Relaxed structures: La3PSe2

Films of La3PSe2 with (010) faces were cut to different thicknesses. Each has the bulk's composition, and bare surfaces. Indices refer to the conventional cell of the ordered crystal (C2/m). On the cubic axes of the simpler crystal in which P and Se aren't told apart, (010) is of the type {110}. The in-plane lattice was held at the bulk's, and all atoms relaxed.

The (010) surface of La3PSe2 (C2/m), 6.4 Å film, relaxed in r2SCAN:
12
Lattice="7.4978 0.004 0 -2.4694 7.0223 0 0 0 17.3536" pbc="T T F"
Se 2.514 3.513 6.499
P 0 0 6.579
La 5.111 1.686 6.669
La -0.083 5.341 6.669
Se 3.749 0.002 8.677
La 1.227 1.717 8.677
Se -1.235 3.511 8.677
La 3.802 5.309 8.677
La 5.111 1.686 10.685
La -0.083 5.341 10.685
P 0 0 10.775
Se 2.514 3.513 10.855

The (010) surface of La3PSe2 (C2/m), 6.4 Å film, relaxed in PBEsol:
12
Lattice="7.3836 -0.0001 0 -2.4356 6.9247 0 0 0 17.3536" pbc="T T F"
Se 2.474 3.462 6.512
P 0 0 6.605
La 5.015 1.671 6.691
La -0.067 5.254 6.691
Se 3.692 0 8.677
La 1.21 1.695 8.677
Se -1.218 3.462 8.677
La 3.738 5.229 8.677
P 0 0 10.749
La 5.015 1.671 10.663
La -0.067 5.254 10.663
Se 2.474 3.462 10.841

The (010) surface of La3PSe2 (C2/m), 12.7 Å film, relaxed in r2SCAN:
24
Lattice="7.4978 0.004 0 -2.4694 7.0223 0 0 0 23.714" pbc="T T F"
P 0 0 6.515
Se 2.514 3.513 6.471
La 5.095 1.692 6.631
La -0.066 5.334 6.631
La 1.205 1.681 8.564
Se -1.235 3.511 8.638
La 3.824 5.345 8.564
Se 3.749 0.002 8.665
P 0 0 10.772
La 5.11 1.752 10.824
Se 2.514 3.513 10.751
La -0.081 5.274 10.824
La 1.153 1.763 12.89
P -1.235 3.511 12.942
La 3.875 5.263 12.89
Se 3.749 0.002 12.963
Se 2.514 3.513 15.049
Se 0 0 15.076
La 5.058 1.834 15.15
La -0.03 5.192 15.15
La 1.169 1.823 17.083
La 3.86 5.203 17.083
Se 3.749 0.002 17.243
P -1.235 3.511 17.199

The (010) surface of La3PSe2 (C2/m), 12.7 Å film, relaxed in PBEsol:
24
Lattice="7.3836 -0.0001 0 -2.4356 6.9247 0 0 0 23.714" pbc="T T F"
Se 2.474 3.462 6.527
P 0 0 6.587
La 5.003 1.672 6.704
La -0.055 5.253 6.704
La 1.191 1.665 8.622
La 3.757 5.26 8.622
Se 3.692 0 8.709
Se -1.218 3.462 8.682
P 0 0 10.785
La 5.019 1.726 10.838
Se 2.474 3.462 10.766
La -0.071 5.199 10.838
Se 3.692 0 12.948
La 1.147 1.737 12.876
P -1.218 3.462 12.929
La 3.801 5.188 12.876
Se 0 0 15.032
Se 2.474 3.462 15.005
La 4.974 1.797 15.092
La -0.026 5.127 15.092
La 1.163 1.791 17.01
La 3.785 5.134 17.01
P -1.218 3.462 17.127
Se 3.692 0 17.187

The (010) surface of La3PSe2 (C2/m), 19.1 Å film, relaxed in r2SCAN:
36
Lattice="7.4978 0.004 0 -2.4694 7.0223 0 0 0 30.0744" pbc="T T F"
Se 2.514 3.513 6.435
P 0 0 6.481
La 5.1 1.697 6.606
La -0.071 5.33 6.606
La 1.205 1.684 8.531
La 3.824 5.342 8.531
Se 3.749 0.002 8.61
Se -1.235 3.511 8.596
P 0 0 10.739
Se 2.514 3.513 10.717
La 5.108 1.75 10.781
La -0.079 5.276 10.781
La 1.156 1.762 12.82
La 3.872 5.264 12.82
Se 3.749 0.002 12.926
P -1.235 3.511 12.894
Se 0 0 15.037
La 5.069 1.864 15.037
Se 2.514 3.513 15.037
La -0.041 5.163 15.037
Se 3.749 0.002 17.148
P -1.235 3.511 17.181
La 1.156 1.762 17.254
La 3.872 5.264 17.254
P 0 0 19.336
La 5.108 1.75 19.293
La -0.079 5.276 19.293
Se 2.514 3.513 19.358
Se 3.749 0.002 21.464
La 1.205 1.684 21.544
Se -1.235 3.511 21.479
La 3.824 5.342 21.544
La 5.1 1.697 23.468
La -0.071 5.33 23.468
P 0 0 23.593
Se 2.514 3.513 23.64

The (010) surface of La3PSe2 (C2/m), 19.1 Å film, relaxed in PBEsol:
36
Lattice="7.3836 -0.0001 0 -2.4356 6.9247 0 0 0 30.0744" pbc="T T F"
Se 2.474 3.462 6.534
P 0 0 6.6
La 5.006 1.675 6.723
La -0.058 5.249 6.723
La 1.192 1.669 8.631
La 3.756 5.255 8.631
Se 3.692 0 8.701
Se -1.218 3.462 8.684
P 0 0 10.797
La 5.014 1.724 10.84
Se 2.474 3.462 10.775
La -0.066 5.201 10.84
La 1.151 1.736 12.857
P -1.218 3.462 12.924
La 3.797 5.188 12.857
Se 3.692 0 12.955
Se 0 0 15.037
La 4.985 1.823 15.037
Se 2.474 3.462 15.037
La -0.037 5.102 15.037
Se 3.692 0 17.119
La 1.151 1.736 17.217
P -1.218 3.462 17.151
La 3.797 5.188 17.217
La 5.014 1.724 19.235
La -0.066 5.201 19.235
P 0 0 19.277
Se 2.474 3.462 19.299
Se 3.692 0 21.373
La 1.192 1.669 21.444
Se -1.218 3.462 21.391
La 3.756 5.255 21.444
La 5.006 1.675 23.352
La -0.058 5.249 23.352
P 0 0 23.475
Se 2.474 3.462 23.54
